Relaxed structures from a DFT study of a Si dangling bond (backed by three Si) near the interface of nitrided SiO2 on Si(001)

They can include metastable forms and reference structures, such as a clean host or a free molecule. Learned potentials proposed many of the starting structures, and made any amorphous part.

A periodic cell (H4N9O79Si169, charge -1), relaxed in r2SCAN:
261
Lattice="12.1738 0 0 0 12.1738 0 0.1774 0.0424 29.7856" pbc="T T T"
O 0.742 5.758 0.128
O 4.86 9.839 0.161
O 7.213 2.585 0.299
Si 10.694 11.714 0.331
Si 1.611 0.282 0.366
Si 8.762 3.04 0.554
O 1.285 3.397 0.635
Si 4.029 5.373 0.551
Si 10.765 7.871 0.592
Si 6.358 10.357 0.605
Si 5.779 1.908 0.664
Si 8.486 6.987 0.726
Si 3.413 9.272 0.718
Si 0.072 6.331 1.557
Si 9.789 1.251 1.732
Si 1.409 2.2 1.748
Si 10.941 9.867 1.805
Si 4.852 3.656 1.903
Si 8.608 4.955 1.883
Si 3.753 7.283 1.871
Si 7.345 8.636 1.9
Si 6.101 0.029 1.997
Si 2.417 10.929 1.964
Si 11.64 1.833 3.101
Si 10.556 5.432 3.089
Si 1.836 6.747 3.122
Si 8.023 0.608 3.217
Si 6.736 4.315 3.198
Si 5.554 7.91 3.24
Si 9.162 9.277 3.244
Si 0.592 10.295 3.244
Si 3.075 2.962 3.251
Si 4.239 11.634 3.298
Si 9.853 7.319 4.446
Si 0.032 0.017 4.532
Si 7.375 2.467 4.535
Si 11.051 3.64 4.523
Si 2.426 4.875 4.487
Si 6.144 6.098 4.601
Si 1.249 8.499 4.586
Si 4.896 9.752 4.569
Si 3.698 1.238 4.689
Si 8.575 11.019 4.66
Si 9.204 3.071 5.893
Si 0.657 4.269 5.914
Si 4.267 5.48 5.883
Si 8.023 6.714 5.871
Si 11.598 7.91 5.921
Si 3.085 9.126 5.928
Si 6.72 10.372 5.942
Si 1.833 0.612 5.956
Si 5.57 1.853 5.952
Si 10.425 11.604 5.963
Si 6.137 0.015 7.311
Si 9.8 1.26 7.291
Si 1.257 2.461 7.296
Si 4.913 3.683 7.281
Si 8.597 4.9 7.267
Si 12.215 6.092 7.28
Si 3.688 7.294 7.28
Si 7.371 8.525 7.259
Si 11.015 9.743 7.291
Si 2.47 10.948 7.288
Si 7.979 0.621 8.643
Si 6.748 4.306 8.628
Si 5.534 7.906 8.622
Si 9.177 9.141 8.644
Si 4.296 11.573 8.645
Si 11.614 1.861 8.661
Si 3.089 3.061 8.65
Si 10.405 5.506 8.653
Si 1.865 6.698 8.651
Si 0.667 10.329 8.659
Si 3.681 1.225 9.996
Si 7.361 2.461 9.97
Si 11.026 3.696 10.012
Si 2.503 4.894 10.03
Si 6.145 6.116 10.028
Si 9.779 7.323 10.029
Si 1.256 8.504 10.037
Si 4.898 9.728 9.991
Si 8.571 10.962 10.005
Si 0.06 12.177 9.982
Si 5.524 1.847 11.307
Si 9.189 3.085 11.328
Si 6.722 10.344 11.339
Si 10.422 11.563 11.335
Si 1.867 0.596 11.37
Si 0.681 4.275 11.387
Si 4.322 5.533 11.412
Si 7.964 6.708 11.412
Si 11.594 7.926 11.408
Si 3.079 9.121 11.393
Si 9.832 1.248 12.623
Si 6.077 12.179 12.649
Si 1.315 2.435 12.727
Si 4.98 3.67 12.691
Si 8.571 4.853 12.76
Si 12.213 6.086 12.755
Si 3.708 7.356 12.83
Si 7.332 8.549 12.752
Si 10.987 9.772 12.764
Si 2.427 10.934 12.754
Si 7.953 0.673 13.86
Si 11.642 1.81 14.038
Si 3.197 3.024 14.038
Si 6.767 4.204 14.139
Si 10.411 5.408 14.123
Si 1.823 6.728 14.145
Si 9.144 9.198 14.108
Si 4.257 11.579 14.055
Si 5.557 7.989 14.208
Si 0.604 10.359 14.188
Si 8.488 11.142 15.319
Si 3.844 1.24 15.43
Si 7.302 2.285 15.409
Si 2.52 4.831 15.361
Si 9.778 7.287 15.362
Si 12.188 0.054 15.531
Si 11.023 3.556 15.492
Si 6.153 6.034 15.482
Si 1.178 8.526 15.59
Si 4.968 9.912 15.563
Si 9.313 2.408 16.647
Si 1.896 0.927 16.71
Si 0.87 3.861 16.7
Si 4.164 5.82 16.72
Si 7.917 6.967 16.707
Si 6.563 11.359 16.714
Si 10.101 12.181 16.679
Si 3.192 8.899 16.788
Si 5.696 1.42 16.919
Si 11.369 8.072 16.87
H 10.782 9.44 16.935
O 3.702 7.36 17.021
O 7.246 8.486 16.987
O 1.385 2.403 17.27
O 0.718 4.885 17.964
O 2.319 12.156 17.994
O 9.005 3.213 18.098
O 4.225 5.178 18.224
N 9.96 11.348 18.239
N 7.183 10.817 18.35
N 3.006 9.491 18.437
O 0.414 10.471 18.376
Si 7.041 9.118 18.482
Si 1.954 10.802 18.801
Si 8.401 6.693 19.002
O 5.571 8.728 19.009
Si 8.469 11.663 19.095
Si 11.186 7.47 19.224
Si 11.196 10.586 19.195
O 8.218 1.09 19.331
O 8.134 8.29 19.383
Si 8.368 2.697 19.496
Si 0.837 5.228 19.535
O 7.138 5.854 19.552
Si 4.077 8.745 19.592
Si 3.806 5.601 19.734
N 9.941 6.21 19.665
O 0.422 6.797 19.719
O 6.902 3.291 19.898
O 3.71 7.204 19.951
N 10.966 9.021 20.042
O 2.336 4.992 20.086
O 11.88 4.353 20.3
O 1.963 11.038 20.404
O 11.341 11.703 20.389
Si 6.539 4.736 20.539
O 8.764 11.133 20.612
Si 10.355 4.804 20.69
O 4.942 4.936 20.687
N 9.389 3.304 20.787
O 4.053 9.629 20.963
Si 10.086 11.671 21.415
Si 2.916 10.579 21.622
Si 10.735 9.016 21.772
O 7.334 4.994 21.939
O 9.82 0.891 22.095
O 10.472 5.347 22.241
O 9.425 8.188 22.237
Si 9.307 2.4 22.291
O 3.47 11.942 22.295
O 10.489 10.494 22.426
O 12.034 8.465 22.58
O 2.163 9.712 22.753
O 7.844 2.241 23.027
O 5.843 0.507 23.077
O 10.375 3.008 23.331
Si 7.045 5.644 23.384
Si 4.304 0.318 23.547
Si 10.978 4.489 23.521
O 5.447 5.536 23.475
O 0.414 4.443 23.603
O 7.437 7.208 23.551
Si 0.944 9.105 23.599
Si 8.746 8.162 23.715
Si 6.987 1.23 23.975
O 2.892 5.237 23.997
O 3.848 1.771 24.145
O 8.387 9.645 24.299
O 7.781 4.771 24.538
O 7.917 0.074 24.569
Si 4.364 5.429 24.635
O 1.426 7.91 24.579
O 0.368 10.267 24.556
Si 1.565 4.64 24.706
H 9.669 7.533 24.653
O 4.156 11.399 24.738
O 10.367 5.03 24.915
Si 8.731 10.992 25.145
O 10.286 11.445 25.083
O 6.182 1.958 25.227
Si 4.623 2.455 25.426
O 1.87 3.292 25.54
O 4.653 4.078 25.486
O 4.499 6.786 25.508
Si 8.968 4.63 25.636
Si 11.661 10.909 25.731
O 1.099 5.653 25.855
Si 0.891 7.226 25.944
O 5.353 9.386 25.889
Si 4.354 10.652 26.138
O 9.045 3.131 26.247
O 11.493 7.433 26.215
Si 5.253 7.859 26.462
O 0.352 12.044 26.484
O 2.972 10.006 26.709
O 8.36 10.756 26.701
O 6.729 7.35 26.797
N 3.766 2.039 26.888
O 8.705 5.639 26.851
O 11.255 9.872 26.898
Si 2.282 2.927 27.066
O 1.685 7.785 27.223
O 9.207 8.187 27.243
O 4.851 11.744 27.247
Si 10.805 8.393 27.312
O 10.791 1.479 27.469
Si 8.139 7 27.481
Si 9.388 2.257 27.578
O 1.145 2.016 27.725
Si 2.856 8.741 27.728
Si 12.238 0.836 27.756
N 8.226 1.04 27.846
H 7.26 1.336 27.775
O 4.285 7.958 27.762
Si 4.203 0.844 28.041
O 2.333 4.237 28.044
Si 8.437 11.54 28.116
O 9.533 3.303 28.828
O 11.336 8.079 28.792
O 9.858 11.321 28.891
O 2.94 0.41 28.963
O 5.339 1.48 29.003
O 7.29 10.843 29.02
O 7.929 6.787 29.055
H 5.112 5.612 29.173
O 2.55 9.188 29.236
N 0.207 0.1 29.339
Si 2.088 4.69 29.602

A periodic cell (H4N9O79Si169, charge +1), relaxed in r2SCAN:
261
Lattice="12.1738 0 0 0 12.1738 0 0.1774 0.0424 29.7856" pbc="T T T"
O 0.756 5.773 0.13
O 4.867 9.848 0.167
O 7.222 2.594 0.308
Si 10.702 11.723 0.329
Si 1.617 0.29 0.363
Si 4.042 5.385 0.545
Si 8.772 3.05 0.551
O 1.297 3.415 0.642
Si 10.772 7.88 0.592
Si 6.365 10.366 0.605
Si 5.788 1.915 0.662
Si 8.492 6.997 0.724
Si 3.42 9.28 0.717
Si 0.083 6.343 1.554
Si 9.8 1.263 1.732
Si 1.419 2.212 1.744
Si 10.949 9.877 1.806
Si 4.862 3.667 1.899
Si 8.62 4.966 1.883
Si 3.763 7.292 1.87
Si 7.354 8.647 1.901
Si 6.111 0.038 1.999
Si 2.424 10.939 1.963
Si 11.651 1.848 3.098
Si 10.567 5.445 3.088
Si 1.846 6.76 3.12
Si 8.034 0.621 3.213
Si 3.087 2.974 3.247
Si 6.746 4.327 3.193
Si 5.562 7.923 3.239
Si 9.171 9.289 3.242
Si 0.601 10.306 3.242
Si 4.246 11.646 3.295
Si 9.863 7.333 4.443
Si 0.042 0.031 4.526
Si 7.386 2.48 4.53
Si 11.064 3.656 4.522
Si 2.437 4.888 4.482
Si 6.156 6.111 4.596
Si 1.259 8.511 4.583
Si 4.904 9.766 4.566
Si 3.708 1.251 4.685
Si 8.586 11.033 4.656
Si 1.843 0.627 5.949
Si 5.582 1.866 5.945
Si 9.215 3.085 5.887
Si 0.671 4.286 5.912
Si 4.278 5.494 5.876
Si 8.033 6.729 5.865
Si 11.609 7.923 5.916
Si 3.091 9.142 5.926
Si 6.729 10.386 5.935
Si 10.437 11.619 5.956
Si 6.147 0.029 7.302
Si 9.812 1.274 7.283
Si 1.268 2.475 7.289
Si 4.924 3.697 7.271
Si 8.609 4.915 7.257
Si 0.056 6.111 7.28
Si 3.7 7.309 7.271
Si 7.382 8.542 7.251
Si 11.029 9.76 7.282
Si 2.477 10.966 7.285
Si 7.991 0.634 8.632
Si 3.1 3.078 8.64
Si 6.76 4.321 8.614
Si 10.414 5.522 8.645
Si 1.884 6.72 8.649
Si 5.545 7.921 8.612
Si 9.193 9.158 8.629
Si 4.307 11.587 8.636
Si 11.626 1.877 8.654
Si 0.674 10.347 8.66
Si 0.063 0.024 9.984
Si 3.691 1.239 9.982
Si 7.375 2.476 9.953
Si 11.036 3.71 10.002
Si 2.512 4.909 10.019
Si 6.16 6.13 10.013
Si 9.8 7.345 10.012
Si 1.275 8.529 10.04
Si 4.91 9.743 9.982
Si 8.587 10.977 9.991
Si 5.536 1.865 11.286
Si 9.195 3.104 11.317
Si 6.745 10.344 11.321
Si 10.423 11.573 11.341
Si 1.881 0.617 11.361
Si 0.686 4.301 11.374
Si 4.332 5.553 11.392
Si 7.982 6.734 11.385
Si 11.614 7.935 11.399
Si 3.107 9.142 11.402
Si 6.095 0.017 12.611
Si 9.851 1.28 12.625
Si 1.311 2.455 12.702
Si 4.993 3.687 12.664
Si 8.606 4.892 12.73
Si 7.351 8.557 12.743
Si 12.227 6.102 12.755
Si 3.718 7.36 12.826
Si 11.018 9.779 12.754
Si 2.429 10.964 12.759
Si 7.967 0.629 13.851
Si 11.662 1.825 14.046
Si 3.185 3.093 13.997
Si 4.32 11.555 14.047
Si 6.774 4.294 14.081
Si 10.426 5.425 14.125
Si 1.834 6.743 14.146
Si 9.188 9.161 14.084
Si 5.578 7.968 14.191
Si 0.625 10.355 14.203
Si 7.467 2.431 15.328
Si 8.575 11.102 15.295
Si 3.708 1.266 15.368
Si 2.522 4.854 15.373
Si 9.801 7.286 15.387
Si 12.191 0.05 15.528
Si 11.056 3.577 15.49
Si 6.173 6.053 15.511
Si 1.187 8.523 15.606
Si 4.963 9.855 15.555
Si 5.83 1.142 16.267
Si 9.405 2.402 16.69
Si 0.886 3.874 16.719
Si 4.175 5.815 16.738
Si 7.944 6.975 16.739
Si 6.674 11.119 16.672
Si 10.129 12.167 16.705
Si 1.844 0.907 16.769
Si 3.185 8.884 16.824
Si 11.389 8.068 16.898
H 10.801 9.437 16.943
O 3.721 7.356 17.036
O 7.255 8.49 17.034
O 1.401 2.406 17.287
O 0.734 4.894 17.975
O 2.341 12.145 18.015
O 9.033 3.208 18.105
O 4.228 5.156 18.231
N 9.963 11.338 18.247
O 0.417 10.483 18.384
N 7.186 10.795 18.355
Si 7.042 9.087 18.547
N 3.01 9.482 18.46
Si 1.956 10.789 18.836
Si 8.417 6.681 19.037
O 5.567 8.719 19.045
Si 8.475 11.665 19.102
Si 11.203 10.574 19.22
O 8.179 1.092 19.264
Si 11.199 7.462 19.255
O 8.141 8.275 19.434
Si 8.382 2.693 19.51
O 7.144 5.837 19.545
Si 0.843 5.218 19.558
Si 4.07 8.732 19.633
N 9.956 6.199 19.678
O 0.434 6.787 19.742
Si 3.809 5.582 19.75
O 6.902 3.285 19.86
O 3.707 7.186 19.957
O 2.343 4.966 20.093
N 10.973 9.016 20.056
O 11.881 4.331 20.293
O 1.962 11.029 20.428
O 11.334 11.705 20.394
Si 6.548 4.722 20.547
O 8.757 11.151 20.614
Si 10.365 4.789 20.71
O 4.951 4.913 20.685
N 9.389 3.291 20.796
O 4.05 9.626 20.985
Si 10.085 11.671 21.434
Si 2.92 10.583 21.658
Si 10.744 9.008 21.801
O 7.343 4.977 21.936
O 9.817 0.895 22.094
O 10.485 5.335 22.248
Si 9.302 2.398 22.32
O 9.438 8.176 22.251
O 3.475 11.954 22.296
O 10.485 10.491 22.433
O 12.054 8.469 22.584
O 2.174 9.711 22.777
O 7.837 2.24 23.03
O 5.843 0.508 23.082
O 10.378 3.007 23.341
Si 7.048 5.637 23.388
Si 10.992 4.484 23.541
O 5.451 5.52 23.467
O 7.433 7.205 23.529
Si 4.304 0.326 23.561
O 0.425 4.435 23.603
Si 0.955 9.102 23.625
Si 8.742 8.153 23.728
Si 6.984 1.226 23.989
O 2.898 5.239 24.001
O 3.854 1.781 24.151
O 8.394 9.64 24.301
O 7.797 4.773 24.534
O 7.925 0.069 24.561
Si 4.372 5.431 24.637
O 1.436 7.904 24.592
O 0.367 10.267 24.564
Si 1.574 4.638 24.713
H 9.653 7.512 24.669
O 4.146 11.401 24.739
O 10.377 5.035 24.924
O 10.291 11.445 25.081
O 6.185 1.954 25.238
Si 8.736 10.989 25.151
Si 4.628 2.462 25.437
O 1.88 3.291 25.544
O 4.664 4.084 25.492
O 4.515 6.792 25.498
Si 8.975 4.635 25.645
Si 11.664 10.916 25.74
O 1.091 5.647 25.857
O 5.356 9.392 25.884
Si 0.896 7.22 25.958
Si 4.352 10.653 26.141
O 9.052 3.134 26.247
O 11.498 7.444 26.218
Si 5.261 7.865 26.459
O 0.359 12.054 26.484
O 2.971 10.002 26.71
O 8.365 10.76 26.706
O 6.739 7.36 26.791
N 3.773 2.045 26.896
O 8.708 5.645 26.856
O 11.258 9.883 26.909
Si 2.29 2.933 27.072
O 1.694 7.772 27.235
O 4.852 11.745 27.247
O 9.214 8.194 27.25
Si 10.811 8.402 27.317
O 10.797 1.484 27.473
Si 8.144 7.008 27.483
Si 9.395 2.262 27.579
O 1.154 2.023 27.736
Si 2.863 8.738 27.73
Si 12.245 0.845 27.756
N 8.231 1.047 27.848
H 7.265 1.342 27.77
O 4.294 7.959 27.761
Si 4.211 0.846 28.043
O 2.342 4.247 28.045
Si 8.443 11.548 28.118
O 9.54 3.311 28.827
O 11.347 8.087 28.795
O 9.862 11.33 28.898
O 2.95 0.413 28.969
O 5.349 1.479 29.007
O 7.295 10.852 29.023
O 7.931 6.796 29.059
H 5.132 5.628 29.175
O 2.558 9.19 29.239
N 0.215 0.107 29.341
Si 2.099 4.703 29.599

A periodic cell (H4N9O79Si169, net moment 1 μB), relaxed in r2SCAN:
261
Lattice="12.1738 0 0 0 12.1738 0 0.1774 0.0424 29.7856" pbc="T T T"
O 0.744 5.761 0.127
O 4.859 9.84 0.162
O 7.213 2.586 0.301
Si 10.693 11.714 0.328
Si 1.609 0.282 0.363
Si 4.031 5.375 0.547
Si 8.762 3.041 0.55
O 1.285 3.402 0.636
Si 10.764 7.872 0.59
Si 6.357 10.357 0.603
Si 5.779 1.907 0.661
Si 8.484 6.988 0.723
Si 3.412 9.272 0.716
Si 0.072 6.333 1.554
Si 9.79 1.252 1.729
Si 1.409 2.202 1.743
Si 10.94 9.868 1.803
Si 4.852 3.657 1.898
Si 8.609 4.957 1.88
Si 3.754 7.284 1.869
Si 7.345 8.637 1.898
Si 6.102 0.029 1.996
Si 2.416 10.93 1.961
Si 11.64 1.835 3.097
Si 10.557 5.434 3.086
Si 1.836 6.749 3.119
Si 8.024 0.61 3.212
Si 3.077 2.964 3.247
Si 6.736 4.317 3.193
Si 5.554 7.912 3.237
Si 9.163 9.278 3.24
Si 0.592 10.296 3.241
Si 4.238 11.636 3.294
Si 9.854 7.321 4.442
Si 0.033 0.02 4.526
Si 7.376 2.469 4.53
Si 11.052 3.643 4.519
Si 2.427 4.878 4.482
Si 6.146 6.1 4.596
Si 1.249 8.501 4.582
Si 4.896 9.754 4.564
Si 3.699 1.24 4.684
Si 8.576 11.022 4.655
Si 1.834 0.616 5.95
Si 5.572 1.855 5.946
Si 9.204 3.074 5.887
Si 0.659 4.273 5.909
Si 4.268 5.483 5.878
Si 8.023 6.717 5.865
Si 11.599 7.913 5.916
Si 3.084 9.129 5.923
Si 6.721 10.374 5.936
Si 10.427 11.608 5.957
Si 6.138 0.018 7.304
Si 9.802 1.263 7.284
Si 1.259 2.464 7.289
Si 4.914 3.686 7.274
Si 8.599 4.904 7.259
Si 0.044 6.097 7.275
Si 3.69 7.298 7.274
Si 7.372 8.529 7.252
Si 11.017 9.748 7.283
Si 2.47 10.952 7.283
Si 7.981 0.624 8.635
Si 3.091 3.066 8.643
Si 6.749 4.31 8.619
Si 10.405 5.511 8.645
Si 1.868 6.704 8.646
Si 5.535 7.912 8.616
Si 9.18 9.147 8.634
Si 4.298 11.576 8.638
Si 11.616 1.865 8.654
Si 0.667 10.334 8.654
Si 3.682 1.228 9.987
Si 7.365 2.465 9.96
Si 11.027 3.701 10.003
Si 2.504 4.898 10.021
Si 6.148 6.12 10.018
Si 9.785 7.332 10.017
Si 1.26 8.512 10.033
Si 4.9 9.733 9.986
Si 8.574 10.967 9.997
Si 0.06 12.183 9.976
Si 5.526 1.852 11.295
Si 9.189 3.091 11.319
Si 6.728 10.346 11.332
Si 10.422 11.566 11.33
Si 1.869 0.602 11.362
Si 0.679 4.285 11.377
Si 4.323 5.541 11.401
Si 7.969 6.72 11.395
Si 11.599 7.929 11.401
Si 3.085 9.126 11.391
Si 9.841 1.258 12.616
Si 6.079 12.186 12.636
Si 1.308 2.442 12.71
Si 4.983 3.675 12.674
Si 8.585 4.872 12.739
Si 7.338 8.553 12.744
Si 2.422 10.94 12.75
Si 12.216 6.092 12.752
Si 3.708 7.357 12.825
Si 10.997 9.775 12.757
Si 7.962 0.658 13.85
Si 11.647 1.815 14.038
Si 3.184 3.061 14.013
Si 4.271 11.563 14.046
Si 6.767 4.254 14.105
Si 10.414 5.417 14.121
Si 1.824 6.734 14.144
Si 9.159 9.181 14.095
Si 5.563 7.979 14.196
Si 0.609 10.355 14.192
Si 8.53 11.129 15.303
Si 3.746 1.241 15.385
Si 7.412 2.368 15.353
Si 2.518 4.843 15.366
Si 9.786 7.287 15.373
Si 12.184 0.051 15.528
Si 11.041 3.569 15.486
Si 6.159 6.046 15.494
Si 1.177 8.524 15.596
Si 4.955 9.882 15.554
Si 5.765 1.267 16.575
Si 1.857 0.921 16.743
Si 9.367 2.413 16.67
Si 0.874 3.871 16.708
Si 4.166 5.818 16.725
Si 7.928 6.97 16.721
Si 6.618 11.222 16.69
Si 10.112 12.178 16.692
Si 3.182 8.89 16.805
Si 11.375 8.069 16.884
H 10.786 9.436 16.941
O 3.705 7.356 17.03
O 7.247 8.486 17.011
O 1.38 2.408 17.286
O 0.718 4.894 17.967
O 2.325 12.153 18.006
O 9.022 3.213 18.106
O 4.224 5.163 18.223
N 9.957 11.344 18.242
N 3.004 9.487 18.447
O 0.411 10.477 18.379
N 7.181 10.8 18.353
Si 7.037 9.096 18.516
Si 1.95 10.796 18.817
Si 8.406 6.682 19.017
O 5.564 8.72 19.028
Si 8.468 11.662 19.096
Si 11.188 7.464 19.239
Si 11.194 10.579 19.206
O 8.186 1.09 19.288
O 8.133 8.277 19.41
Si 8.374 2.693 19.502
Si 0.834 5.222 19.544
O 7.136 5.841 19.544
Si 4.067 8.736 19.611
Si 3.802 5.589 19.738
N 9.944 6.201 19.671
O 0.423 6.79 19.733
O 6.896 3.284 19.87
O 3.702 7.192 19.951
N 10.964 9.017 20.048
O 2.335 4.976 20.084
O 11.876 4.339 20.294
O 1.958 11.033 20.415
O 11.333 11.702 20.392
Si 6.539 4.725 20.539
O 8.755 11.144 20.612
Si 10.356 4.793 20.699
O 4.941 4.921 20.681
N 9.384 3.294 20.793
O 4.045 9.625 20.973
Si 10.081 11.669 21.424
Si 2.913 10.579 21.639
Si 10.734 9.009 21.785
O 7.332 4.979 21.933
O 9.816 0.892 22.094
O 10.475 5.337 22.244
O 9.427 8.178 22.242
Si 9.299 2.396 22.307
O 3.468 11.946 22.294
O 10.48 10.489 22.428
O 12.039 8.465 22.581
O 2.163 9.71 22.763
O 7.834 2.235 23.027
O 5.838 0.503 23.079
O 10.37 3.005 23.338
Si 7.042 5.635 23.382
Si 10.981 4.483 23.531
O 5.445 5.52 23.469
O 7.43 7.201 23.535
Si 4.298 0.318 23.553
O 0.416 4.433 23.6
Si 0.945 9.1 23.611
Si 8.738 8.153 23.719
Si 6.98 1.223 23.982
O 2.891 5.233 23.997
O 3.846 1.773 24.147
O 8.384 9.638 24.298
O 7.788 4.767 24.531
O 7.916 0.067 24.563
Si 4.364 5.425 24.634
O 1.428 7.903 24.583
O 0.362 10.262 24.56
Si 1.565 4.634 24.707
H 9.654 7.517 24.66
O 4.143 11.396 24.736
O 10.369 5.031 24.919
Si 8.728 10.985 25.147
O 10.283 11.44 25.08
O 6.178 1.952 25.232
Si 4.621 2.455 25.431
O 1.871 3.287 25.541
O 4.654 4.077 25.488
O 4.504 6.785 25.498
Si 8.968 4.629 25.639
Si 11.657 10.908 25.735
O 1.09 5.646 25.852
Si 0.89 7.219 25.948
O 5.349 9.385 25.883
Si 4.347 10.648 26.138
O 9.045 3.129 26.244
O 11.492 7.437 26.212
Si 5.252 7.859 26.457
O 0.35 12.046 26.482
O 2.967 9.999 26.708
O 8.357 10.752 26.702
O 6.73 7.352 26.789
N 3.765 2.038 26.891
O 8.7 5.638 26.851
O 11.252 9.874 26.903
Si 2.281 2.926 27.068
O 1.686 7.773 27.227
O 9.207 8.185 27.244
O 4.846 11.74 27.244
Si 10.804 8.394 27.312
O 10.79 1.478 27.469
Si 8.137 7 27.48
Si 9.387 2.255 27.576
O 1.145 2.015 27.729
Si 2.855 8.734 27.727
Si 12.237 0.836 27.755
N 8.224 1.039 27.842
H 7.258 1.334 27.764
O 4.286 7.954 27.759
Si 4.203 0.84 28.041
O 2.332 4.239 28.043
Si 8.435 11.54 28.115
O 9.531 3.303 28.825
O 11.338 8.077 28.791
O 9.855 11.322 28.892
O 2.94 0.406 28.964
O 5.34 1.474 29.003
O 7.288 10.844 29.019
O 7.924 6.789 29.054
H 5.117 5.618 29.173
O 2.55 9.183 29.236
N 0.206 0.099 29.338
Si 2.088 4.692 29.6
